Relaxed structures from a DFT study of these cases:
- bis(cyclopentadienyl)dihydridomolybdenum adsorbed on a full inhibitor layer of acetylacetone (enol) (bound by Hacac → C5H7O2* + ½ H2; 2.7 per nm²) on bare W(110)
- the reaction MoCp2H2 → C10H11Mo* + H* (by C-H scission; MoCp2H2 = bis(cyclopentadienyl)dihydridomolybdenum) at a full inhibitor layer of acetylacetone (enol) (bound by Hacac → C5H7O2* + ½ H2; 2.7 per nm²) on bare W(110)
- the reaction MoCp2H2 → MoH(C5H5)2* + H* (MoCp2H2 = bis(cyclopentadienyl)dihydridomolybdenum) at a full inhibitor layer of acetylacetone (enol) (bound by Hacac → C5H7O2* + ½ H2; 2.7 per nm²) on bare W(110)
- the reaction [C5H7O2]* + MoCp2H2 → H* + [C5H7O2]MoH(C5H5)2* (MoCp2H2 = bis(cyclopentadienyl)dihydridomolybdenum) at a full inhibitor layer of acetylacetone (enol) (bound by Hacac → C5H7O2* + ½ H2; 2.7 per nm²) on bare W(110)
- bis(cyclopentadienyl)dihydridomolybdenum adsorbed on a full inhibitor layer of acetylacetone (enol) (bound by Hacac → C5H7O2* + ½ H2; 2.7 per nm²), less one molecule per cell, on bare W(110)
- the reaction MoCp2H2 → MoH(C5H5)2* + H* (MoCp2H2 = bis(cyclopentadienyl)dihydridomolybdenum) at a full inhibitor layer of acetylacetone (enol) (bound by Hacac → C5H7O2* + ½ H2; 2.7 per nm²), less one molecule per cell, on bare W(110)

They can include metastable forms and reference structures, such as a clean host or a free molecule. Learned potentials proposed many of the starting structures, and made any amorphous part.

A slab (C30H40MoO8W84), relaxed in r2SCAN+rVV10 with the first 42 atoms held:
163
Lattice="12.9382 0 0 -5.9863 11.47 0 0 0 27.5" pbc="T T F"
W 3.862 0.273 6
W 11.586 0.819 6
W 6.373 1.365 6
W 1.159 1.912 6
W 8.883 2.458 6
W 3.669 3.004 6
W -1.545 3.55 6
W 6.179 4.096 6
W 0.965 4.643 6
W 8.69 5.189 6
W 3.476 5.735 6
W -1.738 6.281 6
W 5.986 6.827 6
W 0.772 7.374 6
W 8.497 7.92 6
W 3.283 8.466 6
W -1.931 9.012 6
W 5.793 9.558 6
W 0.579 10.104 6
W -4.635 10.651 6
W 3.09 11.197 6
W 0 0 8.235
W 7.724 0.546 8.235
W 2.51 1.092 8.235
W 10.235 1.639 8.235
W 5.021 2.185 8.235
W -0.193 2.731 8.235
W 7.531 3.277 8.235
W 2.317 3.823 8.235
W 10.042 4.37 8.235
W 4.828 4.916 8.235
W -0.386 5.462 8.235
W 7.338 6.008 8.235
W 2.124 6.554 8.235
W -3.09 7.101 8.235
W 4.635 7.647 8.235
W -0.579 8.193 8.235
W 7.145 8.739 8.235
W 1.931 9.285 8.235
W -3.283 9.832 8.235
W 4.441 10.378 8.235
W -0.772 10.924 8.235
W 11.6 0.825 10.449
W 8.668 5.191 10.443
W 0.754 7.372 10.432
W 5.783 9.561 10.44
W 3.102 11.187 10.449
W 3.84 0.276 10.466
W 6.365 1.346 10.516
W 1.153 1.894 10.5
W 8.859 2.456 10.462
W 3.655 3.007 10.47
W -1.542 3.53 10.495
W 6.161 4.062 10.493
W 0.946 4.643 10.464
W 3.476 5.714 10.511
W -1.754 6.259 10.464
W 5.981 6.82 10.468
W 8.516 7.924 10.493
W 3.268 8.441 10.46
W -1.921 8.997 10.451
W 0.598 10.114 10.482
W -4.637 10.631 10.519
W 4.441 10.297 12.53
W 2.518 1.036 12.621
W 7.557 3.255 12.632
W -0.387 5.467 12.624
W 7.357 5.963 12.59
W 2.062 6.567 12.65
W -0.571 8.145 12.564
W -0.811 10.882 12.649
W 7.864 0.513 12.703
W 10.206 1.598 12.651
W -0.138 2.775 12.724
W 2.266 3.786 12.716
W 9.977 4.363 12.671
W 4.915 4.95 12.719
W -3.098 7.095 12.681
W 4.673 7.618 12.678
W 7.053 8.692 12.664
W 1.896 9.277 12.671
W -3.166 9.791 12.734
W 4.976 2.1 12.816
W 6.903 11.383 12.821
O 11.967 1.483 14.121
O 7.491 1.9 14.243
O 4.126 3.72 14.157
O -0.631 4.188 14.282
O 4.526 6.385 14.339
O -3.537 8.43 14.333
O 1.521 10.647 14.316
O -3.627 11.179 14.275
C 2.356 5.298 14.624
C 3.144 6.545 14.635
C 0.139 10.687 14.646
C 10.676 1.628 14.726
C 6.141 1.878 14.703
C 10.219 3.002 14.741
C -2.002 4.268 14.681
C 8.014 8.438 14.661
C 5.518 0.542 14.753
C 2.844 3.917 14.769
C 7.417 9.746 14.841
C -4.966 11.092 14.764
H 9.261 3.083 15.247
H 1.417 5.396 15.167
H 7.87 6.356 15.2
H 4.598 0.52 15.334
H 0.061 8.654 15.323
H 6.499 9.702 15.419
H -1.811 6.215 15.538
H 4.623 11.114 15.509
C 7.628 7.343 15.62
H 3.367 8.455 15.603
H 0.772 1.554 15.679
H 6.26 3.769 15.727
C -0.24 9.652 15.666
C 10.316 0.658 15.802
C -2.159 5.22 15.831
H 6.556 7.365 15.819
C 2.961 7.461 15.816
H -1.318 9.648 15.81
H 9.231 0.659 15.919
C 0.812 0.505 15.962
H 2.936 2.18 16.021
C 6.064 2.716 15.95
C 2.673 3.236 16.082
H 9.732 5.295 16.124
H 1.903 7.568 16.056
H 5.093 2.639 16.429
H 1.632 3.314 16.393
H -0.117 0.248 16.465
H 8.18 7.439 16.566
H 0.253 9.85 16.628
H 1.626 0.354 16.673
H 6.823 2.359 16.658
H -1.576 4.881 16.698
H 3.477 7.049 16.693
H -3.124 9.265 16.72
H 10.776 0.905 16.766
H 3.289 3.719 16.85
H -1.417 7.5 17.294
C -3.287 9.773 17.659
H -1.598 11.264 17.763
C -2.488 10.836 18.199
C -1.376 7.48 18.371
H 7.731 8.854 18.392
C -4.395 9.547 18.539
H 0.448 8.712 18.839
H -3.113 6.16 18.924
C -2.277 6.77 19.23
C -0.397 8.139 19.182
C -3.114 11.262 19.399
Mo -2.448 9.023 19.58
C -4.272 10.477 19.61
H 3.235 0.565 20.057
C -0.701 7.821 20.537
H -4.937 10.556 20.454
C -1.843 6.985 20.563
H -1.695 9.955 20.761
H -3.375 8.746 20.958
H -2.32 6.601 21.449
H -0.162 8.171 21.401

A slab (C30H40MoO8W84), relaxed in r2SCAN+rVV10 with the first 42 atoms held:
163
Lattice="12.9382 0 0 -5.9863 11.47 0 0 0 27.5" pbc="T T F"
W 3.862 0.273 6
W 11.586 0.819 6
W 6.373 1.365 6
W 1.159 1.912 6
W 8.883 2.458 6
W 3.669 3.004 6
W -1.545 3.55 6
W 6.179 4.096 6
W 0.965 4.643 6
W 8.69 5.189 6
W 3.476 5.735 6
W -1.738 6.281 6
W 5.986 6.827 6
W 0.772 7.374 6
W 8.497 7.92 6
W 3.283 8.466 6
W -1.931 9.012 6
W 5.793 9.558 6
W 0.579 10.104 6
W -4.635 10.651 6
W 3.09 11.197 6
W 0 0 8.235
W 7.724 0.546 8.235
W 2.51 1.092 8.235
W 10.235 1.639 8.235
W 5.021 2.185 8.235
W -0.193 2.731 8.235
W 7.531 3.277 8.235
W 2.317 3.823 8.235
W 10.042 4.37 8.235
W 4.828 4.916 8.235
W -0.386 5.462 8.235
W 7.338 6.008 8.235
W 2.124 6.554 8.235
W -3.09 7.101 8.235
W 4.635 7.647 8.235
W -0.579 8.193 8.235
W 7.145 8.739 8.235
W 1.931 9.285 8.235
W -3.283 9.832 8.235
W 4.441 10.378 8.235
W -0.772 10.924 8.235
W 11.6 0.826 10.449
W 8.668 5.19 10.444
W 0.753 7.373 10.432
W 5.782 9.561 10.44
W 3.102 11.187 10.449
W 3.84 0.277 10.465
W 6.366 1.347 10.515
W 1.153 1.894 10.5
W 8.86 2.457 10.462
W 3.655 3.007 10.47
W -1.541 3.531 10.496
W 6.162 4.062 10.493
W 0.946 4.643 10.465
W 3.476 5.714 10.511
W -1.753 6.259 10.466
W 5.981 6.821 10.468
W 8.516 7.924 10.493
W 3.268 8.442 10.459
W -1.921 8.997 10.451
W 0.598 10.114 10.482
W -4.637 10.631 10.518
W 4.441 10.297 12.53
W 2.519 1.035 12.621
W 7.559 3.256 12.632
W -0.386 5.467 12.625
W 7.357 5.965 12.589
W 2.063 6.568 12.648
W -0.571 8.145 12.564
W -0.809 10.885 12.646
W 7.865 0.513 12.703
W 10.208 1.598 12.651
W -0.136 2.775 12.725
W 2.268 3.786 12.717
W 9.979 4.363 12.673
W 4.915 4.951 12.717
W -3.098 7.096 12.683
W 4.672 7.618 12.679
W 7.053 8.695 12.665
W 1.896 9.278 12.67
W -3.165 9.792 12.732
W 4.979 2.102 12.815
W 6.906 11.384 12.82
O 11.97 1.481 14.122
O 7.496 1.9 14.243
O 4.125 3.722 14.155
O -0.631 4.188 14.282
O 4.532 6.384 14.341
O -3.539 8.434 14.332
O 1.522 10.649 14.316
O -3.609 11.183 14.279
C 2.358 5.304 14.621
C 3.151 6.549 14.634
C 0.139 10.691 14.642
C 5.519 0.546 14.748
C 10.678 1.625 14.727
C 6.146 1.881 14.7
C 10.221 2.998 14.743
C -2.002 4.265 14.683
C 8.012 8.448 14.659
C 2.844 3.922 14.771
C 7.418 9.763 14.829
C -4.951 11.105 14.759
H 9.263 3.078 15.248
H 1.42 5.405 15.164
H 7.871 6.374 15.226
H 4.598 0.525 15.328
H 0.055 8.657 15.318
H 6.502 9.725 15.409
H -1.811 6.212 15.538
H 4.625 11.11 15.505
C 7.626 7.366 15.632
H 3.389 8.454 15.604
H 0.803 1.567 15.675
H 6.267 3.771 15.726
C -0.246 9.656 15.659
C 10.318 0.653 15.8
C -2.16 5.218 15.832
H 6.553 7.388 15.826
C 2.968 7.466 15.813
H -1.325 9.653 15.798
H 9.233 0.653 15.916
C 6.068 2.718 15.949
C 0.826 0.518 15.956
H 2.945 2.197 16.04
H 1.909 7.588 16.042
C 2.68 3.253 16.091
H 9.729 5.296 16.122
H -0.112 0.274 16.448
H 5.095 2.644 16.424
H 1.64 3.332 16.407
H 8.172 7.477 16.579
H 0.242 9.853 16.623
H 1.631 0.354 16.677
H 6.823 2.359 16.658
H -1.581 4.88 16.701
H 3.469 7.048 16.696
H -3.121 9.293 16.742
H 10.777 0.897 16.765
H 3.299 3.745 16.851
H -1.408 7.51 17.267
C -3.256 9.796 17.688
H -1.568 11.291 17.743
C -2.443 10.861 18.205
C -1.329 7.494 18.341
H 7.789 8.87 18.479
C -4.335 9.566 18.601
H 0.515 8.724 18.74
H -3.045 6.178 18.964
C -0.319 8.154 19.114
C -2.199 6.79 19.236
C -3.032 11.281 19.426
Mo -2.354 9.044 19.581
C -4.18 10.493 19.671
H 3.336 0.583 20.074
C -0.575 7.842 20.481
H -4.819 10.568 20.536
C -1.717 7.01 20.551
H -1.56 9.976 20.736
H -3.235 8.768 20.988
H -0.003 8.195 21.323
H -2.161 6.63 21.456

A slab (C30H40MoO8W84, net moment 0.9 μB), relaxed in r2SCAN+rVV10 with the first 42 atoms held:
163
Lattice="12.9382 0 0 -5.9863 11.47 0 0 0 27.5" pbc="T T F"
W 3.862 0.273 6
W 11.586 0.819 6
W 6.373 1.365 6
W 1.159 1.912 6
W 8.883 2.458 6
W 3.669 3.004 6
W -1.545 3.55 6
W 6.179 4.096 6
W 0.965 4.643 6
W 8.69 5.189 6
W 3.476 5.735 6
W -1.738 6.281 6
W 5.986 6.827 6
W 0.772 7.374 6
W 8.497 7.92 6
W 3.283 8.466 6
W -1.931 9.012 6
W 5.793 9.558 6
W 0.579 10.104 6
W -4.635 10.651 6
W 3.09 11.197 6
W 0 0 8.235
W 7.724 0.546 8.235
W 2.51 1.092 8.235
W 10.235 1.639 8.235
W 5.021 2.185 8.235
W -0.193 2.731 8.235
W 7.531 3.277 8.235
W 2.317 3.823 8.235
W 10.042 4.37 8.235
W 4.828 4.916 8.235
W -0.386 5.462 8.235
W 7.338 6.008 8.235
W 2.124 6.554 8.235
W -3.09 7.101 8.235
W 4.635 7.647 8.235
W -0.579 8.193 8.235
W 7.145 8.739 8.235
W 1.931 9.285 8.235
W -3.283 9.832 8.235
W 4.441 10.378 8.235
W -0.772 10.924 8.235
W 6.179 4.072 10.44
W 0.946 4.655 10.449
W 8.667 5.177 10.44
W 5.986 6.843 10.443
W 3.277 8.46 10.446
W 3.859 0.264 10.486
W 11.584 0.831 10.469
W 6.377 1.345 10.51
W 1.151 1.894 10.496
W 8.87 2.453 10.476
W 3.666 2.986 10.476
W -1.545 3.535 10.494
W 3.479 5.721 10.468
W -1.747 6.282 10.463
W 0.758 7.389 10.458
W 8.518 7.937 10.473
W -1.907 9.015 10.489
W 5.771 9.569 10.452
W 0.579 10.095 10.496
W -4.64 10.638 10.519
W 3.088 11.193 10.481
W 7.35 5.985 12.524
W 2.536 1.027 12.642
W 10.009 4.402 12.637
W 4.915 4.933 12.569
W -0.375 5.44 12.614
W 2.186 6.521 12.626
W -3.157 7.105 12.635
W 4.412 10.298 12.577
W 7.741 0.518 12.725
W 10.224 1.595 12.685
W 4.971 2.169 12.686
W -0.112 2.797 12.711
W 7.486 3.241 12.726
W 2.276 3.794 12.7
W 4.646 7.608 12.711
W -0.604 8.19 12.727
W 7.052 8.73 12.664
W 1.92 9.291 12.705
W -3.206 9.81 12.697
W -0.783 10.978 12.763
W 6.903 11.413 12.823
H 1.16 7.782 13.579
O 12.035 1.534 14.113
O 4.183 3.687 14.051
H 2.121 10.503 14.102
O -0.44 4.245 14.35
O 4.891 6.209 14.269
O -3.622 8.448 14.265
O -3.576 11.188 14.304
O 7.782 1.928 14.385
H -1.371 7.359 14.358
C 10.317 3.144 14.538
C 2.58 5.341 14.545
C 3.554 6.48 14.608
C 10.761 1.751 14.747
C 2.951 3.934 14.707
C -1.814 4.363 14.66
C 7.951 8.487 14.657
C 7.369 9.828 14.747
C -4.932 11.152 14.732
C 6.662 2.699 14.756
O -0.793 11.349 14.837
H 7.89 4.506 14.974
H 9.404 3.247 15.107
C -0.806 8.02 15.127
Mo 0.513 9.805 15.149
H 1.727 5.475 15.2
H 6.463 9.814 15.348
H 1.045 6.845 15.375
C 7.12 3.947 15.517
H 8.034 6.528 15.482
C 5.603 2.097 15.572
C 5.039 0.889 15.718
H 6.276 4.621 15.663
H 3.525 9.889 15.741
H 7.834 0.482 15.804
H 0.851 1.558 15.787
C 7.655 7.513 15.758
C 0.381 7.565 15.789
H -2.355 9.458 15.811
H 2.819 2.212 15.942
C 3.61 7.227 15.912
H 6.583 7.427 15.931
H 4.4 7.978 15.862
C 0.834 0.489 15.979
C 2.696 3.284 16.014
C -2.045 5.093 15.959
H -1.57 6.066 15.999
C -1.448 8.925 16.033
C 10.647 1.234 16.135
H 9.826 5.226 16.136
H 10.846 0.168 16.203
H 2.698 7.74 16.167
H 5.246 2.802 16.313
H 1.664 3.497 16.298
H -0.125 0.239 16.416
H 9.635 1.398 16.5
H 7.531 3.653 16.495
C 1.849 11.141 16.525
C 2.96 10.22 16.599
H 1.594 0.245 16.724
H 3.866 6.522 16.714
H 8.148 7.82 16.691
H -2.568 11.382 16.712
H 11.336 1.773 16.795
H 3.351 3.68 16.803
H -1.639 4.491 16.783
C 4.259 0.556 16.947
C 0.517 8.251 17
C -0.624 9.079 17.161
H 3.906 1.457 17.443
H 4.9 0.041 17.657
H 1.343 8.201 17.691
C 3.192 9.899 17.921
C 1.481 11.407 17.902
H -0.802 9.702 18.018
H 6.729 0.658 18.221
H 3.928 9.195 18.289
C 2.281 10.649 18.728
H 2.232 10.622 19.809

A slab (C30H40MoO8W84), relaxed in r2SCAN+rVV10 with the first 42 atoms held:
163
Lattice="12.9382 0 0 -5.9863 11.47 0 0 0 27.5" pbc="T T F"
W 3.862 0.273 6
W 11.586 0.819 6
W 6.373 1.365 6
W 1.159 1.912 6
W 8.883 2.458 6
W 3.669 3.004 6
W -1.545 3.55 6
W 6.179 4.096 6
W 0.965 4.643 6
W 8.69 5.189 6
W 3.476 5.735 6
W -1.738 6.281 6
W 5.986 6.827 6
W 0.772 7.374 6
W 8.497 7.92 6
W 3.283 8.466 6
W -1.931 9.012 6
W 5.793 9.558 6
W 0.579 10.104 6
W -4.635 10.651 6
W 3.09 11.197 6
W 0 0 8.235
W 7.724 0.546 8.235
W 2.51 1.092 8.235
W 10.235 1.639 8.235
W 5.021 2.185 8.235
W -0.193 2.731 8.235
W 7.531 3.277 8.235
W 2.317 3.823 8.235
W 10.042 4.37 8.235
W 4.828 4.916 8.235
W -0.386 5.462 8.235
W 7.338 6.008 8.235
W 2.124 6.554 8.235
W -3.09 7.101 8.235
W 4.635 7.647 8.235
W -0.579 8.193 8.235
W 7.145 8.739 8.235
W 1.931 9.285 8.235
W -3.283 9.832 8.235
W 4.441 10.378 8.235
W -0.772 10.924 8.235
W 8.678 5.193 10.438
W 0.753 7.361 10.445
W -1.919 9.021 10.44
W 5.773 9.556 10.448
W 3.843 0.307 10.475
W 11.57 0.805 10.474
W 6.384 1.358 10.495
W 1.138 1.919 10.477
W 8.884 2.46 10.469
W 3.644 3.017 10.504
W -1.521 3.558 10.497
W 6.163 4.067 10.469
W 0.939 4.636 10.475
W 3.47 5.723 10.516
W -1.753 6.272 10.453
W 5.984 6.83 10.46
W 8.516 7.943 10.486
W 3.294 8.467 10.484
W 0.605 10.11 10.459
W -4.639 10.657 10.512
W 3.099 11.158 10.451
W 7.355 5.968 12.546
W 7.84 0.551 12.646
W 10.23 1.566 12.556
W 2.125 6.571 12.646
W -3.114 7.121 12.641
W -0.558 8.16 12.551
W -0.765 10.917 12.622
W 2.481 1.058 12.689
W 7.57 3.235 12.678
W 2.241 3.759 12.698
W 9.965 4.413 12.669
W 4.959 4.944 12.699
W 4.721 7.629 12.72
W 7.097 8.696 12.672
W 1.881 9.267 12.655
W -3.102 9.824 12.692
W 6.962 11.427 12.696
W 5.006 2.173 12.784
W -0.223 2.749 12.768
W -0.434 5.568 12.768
W 4.441 10.376 12.848
H 3.612 8.969 13.714
O 10.955 2.803 14.072
O 1.225 10.666 14.128
O 4.364 3.701 14.213
O 7.643 1.877 14.294
O -3.415 8.502 14.284
O -3.318 11.275 14.339
O 0.188 4.004 14.417
O 4.753 6.357 14.364
C 2.573 5.264 14.464
C -1.925 5.149 14.554
C 3.372 6.492 14.58
C 8.147 8.604 14.629
C 7.575 9.96 14.581
C -4.711 11.295 14.579
C 5.489 0.741 14.716
C 6.301 1.96 14.699
C 3.05 3.884 14.706
C 10.222 3.903 14.686
C -0.08 10.816 14.656
C -0.472 5.149 14.873
H 1.666 5.402 15.014
H -2.405 5.983 15.07
C 4.423 10.774 15.129
H 6.684 9.996 15.189
H 4.572 0.846 15.288
H 9.588 1.341 15.266
H -0.199 8.82 15.379
H 1.263 1.732 15.509
H 8.2 6.69 15.552
C 10.153 0.568 15.742
C 0.913 0.728 15.719
H 6.528 3.856 15.708
C -0.516 9.827 15.683
H -0.167 0.775 15.831
C 3.063 7.282 15.809
C 7.802 7.687 15.77
H 3.515 8.265 15.802
H -1.605 9.834 15.753
C 6.218 2.83 15.926
H 1.988 7.437 15.898
H 6.724 7.576 15.883
H 8.839 2.865 15.998
C 9.563 3.672 16.003
C 2.857 3.373 16.1
H 5.337 8.981 16.131
H 2.261 9.926 16.135
H 3.155 2.329 16.202
C 5.029 10.013 16.197
H 5.221 2.851 16.344
H 9.035 4.592 16.263
C -0.184 5.583 16.289
H 1.809 3.46 16.383
H 0.868 5.71 16.535
H -0.692 6.531 16.476
H 1.349 0.372 16.663
H 6.892 2.396 16.673
H 3.419 6.736 16.694
H 8.235 8.04 16.715
H -0.077 10.052 16.656
H 10.308 3.483 16.782
H 3.448 3.975 16.802
H 8.058 0.409 16.884
C 10.76 0.689 17.032
H -0.592 4.839 16.985
Mo 3.162 10.668 17.331
C 5.331 10.871 17.315
H 10.842 1.582 17.63
H 0.968 8.559 17.825
H 5.923 10.599 18.175
C 1.62 9.216 18.377
H 0.416 11.082 18.561
H 3.429 7.955 18.67
C 2.926 8.897 18.811
C 1.332 10.549 18.759
C 3.448 10.045 19.484
C 2.463 11.078 19.452
H 8.515 0.581 19.912
H 4.411 10.107 19.962

A slab (C30H40MoO8W84), relaxed in r2SCAN+rVV10 with the first 42 atoms held:
163
Lattice="12.9382 0 0 -5.9863 11.47 0 0 0 27.5" pbc="T T F"
W 3.862 0.273 6
W 11.586 0.819 6
W 6.373 1.365 6
W 1.159 1.912 6
W 8.883 2.458 6
W 3.669 3.004 6
W -1.545 3.55 6
W 6.179 4.096 6
W 0.965 4.643 6
W 8.69 5.189 6
W 3.476 5.735 6
W -1.738 6.281 6
W 5.986 6.827 6
W 0.772 7.374 6
W 8.497 7.92 6
W 3.283 8.466 6
W -1.931 9.012 6
W 5.793 9.558 6
W 0.579 10.104 6
W -4.635 10.651 6
W 3.09 11.197 6
W 0 0 8.235
W 7.724 0.546 8.235
W 2.51 1.092 8.235
W 10.235 1.639 8.235
W 5.021 2.185 8.235
W -0.193 2.731 8.235
W 7.531 3.277 8.235
W 2.317 3.823 8.235
W 10.042 4.37 8.235
W 4.828 4.916 8.235
W -0.386 5.462 8.235
W 7.338 6.008 8.235
W 2.124 6.554 8.235
W -3.09 7.101 8.235
W 4.635 7.647 8.235
W -0.579 8.193 8.235
W 7.145 8.739 8.235
W 1.931 9.285 8.235
W -3.283 9.832 8.235
W 4.441 10.378 8.235
W -0.772 10.924 8.235
W 8.68 5.195 10.437
W 0.754 7.362 10.447
W -1.919 9.026 10.444
W 3.846 0.306 10.477
W 11.569 0.803 10.475
W 6.384 1.358 10.495
W 1.139 1.92 10.475
W 8.885 2.46 10.47
W 3.644 3.017 10.503
W -1.52 3.559 10.495
W 6.163 4.065 10.466
W 0.937 4.638 10.477
W 3.47 5.723 10.51
W -1.754 6.277 10.452
W 5.982 6.831 10.456
W 8.516 7.946 10.487
W 3.293 8.469 10.476
W 5.774 9.557 10.458
W 0.607 10.113 10.457
W -4.642 10.656 10.513
W 3.1 11.164 10.451
W 7.362 5.967 12.54
W 7.826 0.559 12.641
W 10.236 1.565 12.562
W 2.142 6.603 12.637
W -3.124 7.134 12.647
W -0.558 8.153 12.551
W -0.763 10.922 12.641
W 2.488 1.062 12.681
W 7.575 3.236 12.671
W 2.242 3.772 12.694
W 9.968 4.415 12.669
W 4.96 4.943 12.689
W 4.696 7.615 12.701
W 7.127 8.704 12.69
W 1.903 9.285 12.654
W -3.115 9.83 12.701
W -5.967 11.449 12.691
W 5.009 2.18 12.788
W -0.223 2.748 12.773
W -0.439 5.572 12.767
W 4.406 10.381 12.863
H 5.438 8.902 13.789
O 10.972 2.79 14.09
O 1.143 10.664 14.086
O 4.358 3.704 14.205
O 7.623 1.881 14.295
O -3.412 8.516 14.306
O -3.325 11.297 14.345
O 0.207 4.02 14.407
C 2.589 5.296 14.443
O 4.799 6.325 14.354
C -1.918 5.144 14.558
C 3.433 6.501 14.572
C 7.583 9.986 14.61
C -4.715 11.319 14.591
C 6.285 1.971 14.716
C 3.048 3.909 14.699
C 10.234 3.895 14.685
C 8.152 8.629 14.657
C -0.128 10.836 14.688
C 5.472 0.761 14.758
C -0.464 5.159 14.869
H 1.686 5.456 14.997
H -2.403 5.975 15.073
C 4.337 10.706 15.138
H 9.458 1.265 15.211
H 6.684 10.025 15.207
H 4.552 0.881 15.323
H -0.259 8.822 15.352
H 1.24 1.77 15.5
H 8.197 6.711 15.569
C 10.047 0.522 15.707
C 0.902 0.763 15.721
H 6.529 3.885 15.683
C -0.553 9.824 15.695
H -0.178 0.798 15.836
C 3.134 7.295 15.799
C 7.806 7.708 15.796
H 3.59 8.273 15.777
H -1.64 9.845 15.788
C 6.217 2.865 15.926
H 2.061 7.46 15.89
H 6.728 7.601 15.914
H 8.878 2.837 16.01
C 9.565 3.675 15.999
C 2.852 3.413 16.098
H 3.146 2.368 16.207
H 8.992 4.577 16.224
H 5.337 8.989 16.197
H 2.215 9.859 16.167
C 4.992 10.01 16.223
C -0.167 5.601 16.281
H 5.223 2.899 16.351
H 1.804 3.505 16.379
H 0.885 5.758 16.511
H -0.697 6.535 16.475
H 1.346 0.422 16.668
H 6.895 2.445 16.677
H 3.488 6.748 16.685
H 8.245 8.052 16.741
H -0.088 10.012 16.662
H 10.307 3.546 16.794
H 3.444 4.017 16.797
H 7.97 0.348 16.868
C 10.668 0.705 16.981
H -0.544 4.847 16.984
Mo 3.107 10.649 17.34
C 5.275 10.915 17.305
H 10.73 1.619 17.547
H 0.944 8.522 17.881
H 5.881 10.691 18.169
C 1.593 9.195 18.418
H 0.367 11.047 18.59
H 3.42 7.959 18.712
C 2.908 8.898 18.843
C 1.291 10.528 18.787
C 3.421 10.061 19.497
C 2.421 11.082 19.461
H 8.464 0.591 19.906
H 4.387 10.142 19.967

A slab (C20H28O8W84), relaxed in r2SCAN+rVV10 with the first 42 atoms held:
140
Lattice="12.9382 0 0 -5.9863 11.47 0 0 0 25" pbc="T T F"
W 3.862 0.273 6
W 11.586 0.819 6
W 6.373 1.365 6
W 1.159 1.912 6
W 8.883 2.458 6
W 3.669 3.004 6
W -1.545 3.55 6
W 6.179 4.096 6
W 0.965 4.643 6
W 8.69 5.189 6
W 3.476 5.735 6
W -1.738 6.281 6
W 5.986 6.827 6
W 0.772 7.374 6
W 8.497 7.92 6
W 3.283 8.466 6
W -1.931 9.012 6
W 5.793 9.558 6
W 0.579 10.104 6
W -4.635 10.651 6
W 3.09 11.197 6
W 0 0 8.235
W 7.724 0.546 8.235
W 2.51 1.092 8.235
W 10.235 1.639 8.235
W 5.021 2.185 8.235
W -0.193 2.731 8.235
W 7.531 3.277 8.235
W 2.317 3.823 8.235
W 10.042 4.37 8.235
W 4.828 4.916 8.235
W -0.386 5.462 8.235
W 7.338 6.008 8.235
W 2.124 6.554 8.235
W -3.09 7.101 8.235
W 4.635 7.647 8.235
W -0.579 8.193 8.235
W 7.145 8.739 8.235
W 1.931 9.285 8.235
W -3.283 9.832 8.235
W 4.441 10.378 8.235
W -0.772 10.924 8.235
W 8.669 5.194 10.429
W -1.763 6.281 10.448
W 3.264 8.444 10.447
W 5.785 9.552 10.435
W 3.105 11.174 10.439
W 3.851 0.301 10.466
W 11.595 0.822 10.455
W 6.38 1.348 10.531
W 1.163 1.912 10.492
W 8.876 2.45 10.483
W 3.656 3.03 10.496
W -1.532 3.555 10.506
W 6.163 4.056 10.482
W 0.923 4.643 10.494
W 3.458 5.719 10.525
W 5.977 6.822 10.453
W 0.74 7.362 10.461
W 8.515 7.935 10.479
W -1.918 9.017 10.454
W 0.598 10.121 10.488
W -4.624 10.642 10.496
W 7.375 5.936 12.543
W 4.475 10.339 12.526
W 2.515 1.126 12.608
W 10.328 1.539 12.628
W 9.959 4.367 12.636
W -3.113 7.136 12.648
W -0.573 8.164 12.594
W 7.916 0.502 12.706
W -0.176 2.681 12.72
W 7.578 3.222 12.67
W 4.951 4.923 12.686
W 2.128 6.612 12.659
W 4.665 7.635 12.691
W 7.068 8.668 12.655
W 1.906 9.28 12.654
W -3.168 9.846 12.738
W -0.816 10.905 12.66
W 6.963 11.38 12.74
W 4.969 2.158 12.845
W 2.216 3.855 12.785
W -0.514 5.551 12.78
O -3.889 11.247 14.172
O 7.575 1.861 14.251
O 11.31 2.274 14.299
O 4.426 3.77 14.293
O 0.409 3.908 14.289
O 4.841 6.407 14.338
O -3.671 8.492 14.259
O 1.517 10.625 14.298
C 2.65 5.391 14.548
C 10.475 3.359 14.635
C -1.841 4.695 14.571
C 3.479 6.617 14.583
C 0.14 10.68 14.648
C 5.555 0.551 14.746
C 6.231 1.86 14.709
C 3.117 3.994 14.744
C 7.903 8.483 14.685
C -0.401 4.959 14.834
C 7.248 9.777 14.788
C -5.207 11.155 14.759
H -2.434 5.42 15.126
H 1.75 5.553 15.109
H 6.301 9.694 15.316
H 4.652 0.563 15.353
H 7.967 6.449 15.358
H 0.021 8.656 15.36
H 3.803 8.473 15.62
H 0.796 1.589 15.722
C 7.632 7.43 15.718
C -0.235 9.669 15.697
H 9.199 2.093 15.809
H 6.442 3.709 15.8
C 3.265 7.533 15.764
C 9.702 3.055 15.886
H 6.563 7.357 15.917
H 2.207 7.773 15.877
H -1.308 9.699 15.89
C 0.589 0.549 15.963
H 3.048 2.25 15.983
C 6.179 2.665 15.982
C 2.806 3.314 16.04
H 8.952 3.824 16.075
H 12.484 0.488 16.279
H 1.747 3.407 16.267
C -0.152 5.365 16.267
H 5.196 2.632 16.439
H 0.833 5.768 16.495
H -0.881 6.135 16.524
H 0.307 9.866 16.632
H 6.9 2.233 16.684
H 10.397 3.022 16.735
H 3.624 7.052 16.683
H 8.16 7.656 16.653
H 1.227 0.228 16.797
H 3.373 3.764 16.863
H -0.321 4.509 16.932
